Relaxed point defects in InF (Pbcm)

Each is one defect in a periodic cell, named by the atoms that it adds and removes. Nearby atoms may have rearranged, and its site needn't be the most stable one. Unless it was free, the lattice is the bulk crystal's, which may come from another functional.

One interstitial In atom (F32In33, atomic moments summing to 0.5 μB), loosely relaxed in r2SCAN+rVV10:
65
Lattice="-5.9261 0 9.2827 5.9261 0 9.2827 -5.9261 10.9169 0" pbc="T T T"
In -1.369 2.66 1.011
In -4.635 7.992 2.959
F -2.355 7.594 3.295
F -3.777 10.376 3.308
In -1.413 5.329 3.374
In -7.427 10.857 3.424
F -3.635 4.846 3.494
F -2.285 2.13 3.571
In 1.036 0.353 5.535
In -0.854 7.779 5.602
F -2.379 0.535 5.828
In -1.332 2.736 5.768
F -3.568 3.221 5.815
In -4.6 5.388 5.798
In -7.56 8.098 5.825
In -4.658 8.399 5.827
F -2.341 5.894 5.853
F -2.425 9.244 6.053
In -1.604 10.639 7.771
In 1.413 2.61 8.011
F -2.283 2.133 8.09
F 3.638 2.127 8.143
In -4.532 2.668 8.055
F -3.644 4.854 8.142
In -1.421 5.4 8.083
F -8.327 7.576 8.075
F -9.644 10.32 8.077
In -7.397 10.847 8.099
F 2.276 4.827 8.154
In -7.317 5.402 8.16
F -2.357 7.553 8.408
F -3.768 10.331 8.369
In -4.597 8.062 8.658
F -2.379 0.598 10.336
In 1.377 5.374 10.344
F -9.534 8.83 10.328
In -4.616 0.173 10.373
In 1.288 0.216 10.441
F -3.615 3.302 10.448
F 2.31 3.275 10.448
F -8.212 6.039 10.375
In -1.331 8.257 10.376
In -1.363 2.696 10.454
In -4.489 5.432 10.471
In -7.299 8.249 10.502
F 3.515 0.623 10.605
F -2.254 6.062 10.59
F -3.564 8.837 10.58
F -2.28 2.152 12.668
In -4.501 2.711 12.727
F -3.606 4.858 12.738
In -1.348 5.399 12.707
In -4.543 8.14 12.657
In 1.386 2.671 12.8
F -3.707 10.314 12.848
F -2.34 7.592 12.881
In -7.494 10.807 12.94
F -2.479 0.828 15.022
In 1.297 0.06 15.073
In -1.302 2.82 15.113
F -3.547 3.339 15.093
In -4.585 5.371 15.062
F -2.399 5.968 15.119
F -3.736 8.746 15.105
In -4.624 8.163 17.424

One interstitial In atom (F32In33, charge +1), relaxed in HSE06:
65
Lattice="-5.9261 0 9.2827 5.9261 0 9.2827 -5.9261 10.9169 0" pbc="T T T"
In -1.403 2.834 1.152
In -5.08 8.918 2.746
F -2.3 2.201 3.338
F -3.542 4.98 3.365
In -1.441 0.096 3.531
F -2.248 7.484 3.527
In -1.224 5.322 3.57
F -3.47 10.429 3.67
In -4.309 6.829 4.644
F -3.471 3.2 5.613
In -1.225 8.338 5.708
F -2.282 0.581 5.752
F -2.238 6.18 5.765
In -7.338 8.273 5.804
In -4.532 10.853 5.754
In -1.31 2.72 5.914
F -3.542 8.663 5.919
In -5.068 4.733 6.533
In -1.316 5.471 7.913
F -8.295 7.641 7.97
F -2.282 2.147 8.115
F 3.709 2.126 8.136
In 1.422 2.659 8.102
F 2.31 4.903 8.072
F -9.499 10.312 8.117
In -1.406 10.818 8.136
F -3.494 5.019 8.244
In -7.416 5.595 8.245
In -4.6 8.153 8.164
F -3.608 10.307 8.2
In -7.182 10.828 8.153
F -2.318 7.598 8.256
In -4.526 2.568 8.443
In -4.518 0.16 10.127
F -8.244 6.043 10.322
In -1.493 8.052 10.322
F -9.425 8.626 10.305
F 3.715 0.599 10.443
In -1.258 2.82 10.409
F -3.568 3.346 10.44
F 2.322 3.353 10.358
In 1.327 5.496 10.416
In 1.424 0.083 10.467
F -2.283 0.573 10.459
In -4.583 5.504 10.474
F -3.616 8.755 10.483
F -2.36 6.001 10.597
In -7.247 8.179 10.646
In -1.313 0.007 12.651
In -4.562 2.623 12.737
F -2.287 2.136 12.819
In 1.388 2.789 12.816
F -3.641 4.822 12.796
In -1.411 5.377 12.765
F -2.273 7.602 12.821
In -4.499 8.182 12.798
F -3.63 10.39 12.753
In -1.437 2.632 15.032
F -2.263 6.036 15.039
F -3.641 8.83 15.043
In 1.365 0.106 15.125
F -3.632 3.26 15.084
In -4.493 5.472 15.051
F -2.301 0.525 15.235
In -4.593 8.143 17.383

One interstitial In atom (F32In33, atomic moments summing to 0.5 μB), relaxed in HSE06:
65
Lattice="-5.9261 0 9.2827 5.9261 0 9.2827 -5.9261 10.9169 0" pbc="T T T"
In -1.415 2.837 1.177
In -5.06 8.981 2.716
F -2.311 2.177 3.314
F -3.517 4.949 3.336
In -1.461 0.066 3.53
F -2.092 7.449 3.483
In -1.203 5.293 3.6
F -3.395 10.403 3.706
In -4.361 6.823 4.68
F -3.41 3.215 5.578
In -1.197 8.382 5.686
In -4.54 10.852 5.715
F -2.288 0.561 5.751
F -2.109 6.225 5.804
In -7.327 8.253 5.793
In -1.291 2.678 5.971
F -3.498 8.738 5.963
In -5.093 4.618 6.571
In -1.331 5.527 7.913
F 2.306 4.889 8.046
F -8.292 7.584 7.961
F -2.31 2.132 8.12
F 3.68 2.137 8.138
In 1.406 2.671 8.12
In -4.562 8.157 8.103
In -1.419 10.826 8.125
F -3.541 5.308 8.22
In -7.412 5.535 8.186
F -9.503 10.219 8.188
F -3.618 10.347 8.221
In -7.218 10.804 8.235
F -2.248 7.717 8.262
In -4.642 2.5 8.472
In -4.63 0.206 10.122
In -1.284 2.849 10.312
F -8.163 5.94 10.313
F -9.449 8.33 10.333
In 1.408 0.091 10.442
F 3.689 0.603 10.429
F 2.32 3.34 10.351
F -3.572 3.417 10.368
In -4.592 5.536 10.387
In -1.491 8.116 10.386
F -2.308 0.573 10.455
In 1.372 5.519 10.472
F -3.625 8.788 10.507
F -2.369 6.054 10.591
In -7.239 8.128 10.653
In -1.284 0.048 12.58
In -4.566 2.639 12.707
F -2.294 2.15 12.83
In 1.383 2.796 12.845
F -3.617 4.788 12.809
In -1.406 5.385 12.765
F -2.308 7.609 12.826
In -4.506 8.193 12.803
F -3.665 10.412 12.765
In -1.462 2.639 15.034
In -4.506 5.462 15.046
F -2.305 6.024 15.007
F -3.608 8.847 15.021
F -3.654 3.241 15.08
In 1.36 0.081 15.156
F -2.317 0.54 15.258
In -4.593 8.102 17.455

One interstitial In atom (F32In33, charge -1), loosely relaxed in HSE06:
65
Lattice="-5.9261 0 9.2827 5.9261 0 9.2827 -5.9261 10.9169 0" pbc="T T T"
In -1.368 2.695 1.045
In -4.729 8.11 2.927
F -2.425 7.659 3.277
F -3.768 10.414 3.266
F -3.588 4.867 3.434
In -7.424 10.851 3.392
F -2.248 2.121 3.543
In -1.412 5.437 3.638
In 0.928 0.144 5.597
In -1.175 2.651 5.724
F -2.424 0.471 5.825
F -3.379 3.122 5.802
In -4.801 5.277 5.822
F -2.372 5.891 5.817
In -7.512 8.082 5.814
In -4.544 8.209 5.792
F -2.403 9.179 6.118
In -1.61 10.679 7.783
In -4.492 2.718 7.919
In -1.406 5.468 7.913
In 1.385 2.638 7.986
F -2.255 2.144 8.114
F -8.318 7.59 8.062
F -9.642 10.345 8.088
In -7.384 10.874 8.084
F 3.615 2.171 8.154
F -3.587 4.873 8.188
F 2.267 4.859 8.152
In -7.336 5.418 8.18
F -2.434 7.56 8.42
F -3.782 10.398 8.372
In -4.709 8.176 8.647
In -4.624 0.228 10.338
F -2.374 0.606 10.327
F -8.219 6.03 10.338
In -1.355 8.21 10.3
F -9.525 8.806 10.297
In -1.367 2.724 10.433
F 2.308 3.259 10.438
In 1.376 5.341 10.405
In -4.499 5.402 10.428
In 1.258 0.277 10.479
F -3.627 3.291 10.452
F 3.507 0.634 10.593
F -2.25 6.042 10.617
In -7.305 8.177 10.582
F -3.588 8.814 10.567
In -4.528 8.137 12.616
F -2.297 2.154 12.659
F -3.602 4.862 12.741
In -1.349 5.415 12.704
In -4.527 2.699 12.788
F -3.717 10.333 12.811
F -2.341 7.609 12.866
In 1.417 2.729 12.953
In -7.508 10.836 12.962
In -6.593 7.952 14.94
F -2.615 0.77 15.026
In -4.597 5.359 15.046
In -1.263 2.697 15.129
F -3.515 3.348 15.093
F -2.419 5.975 15.109
F -3.649 8.724 15.106
In -4.663 10.897 15.066
In -4.588 8.169 17.461
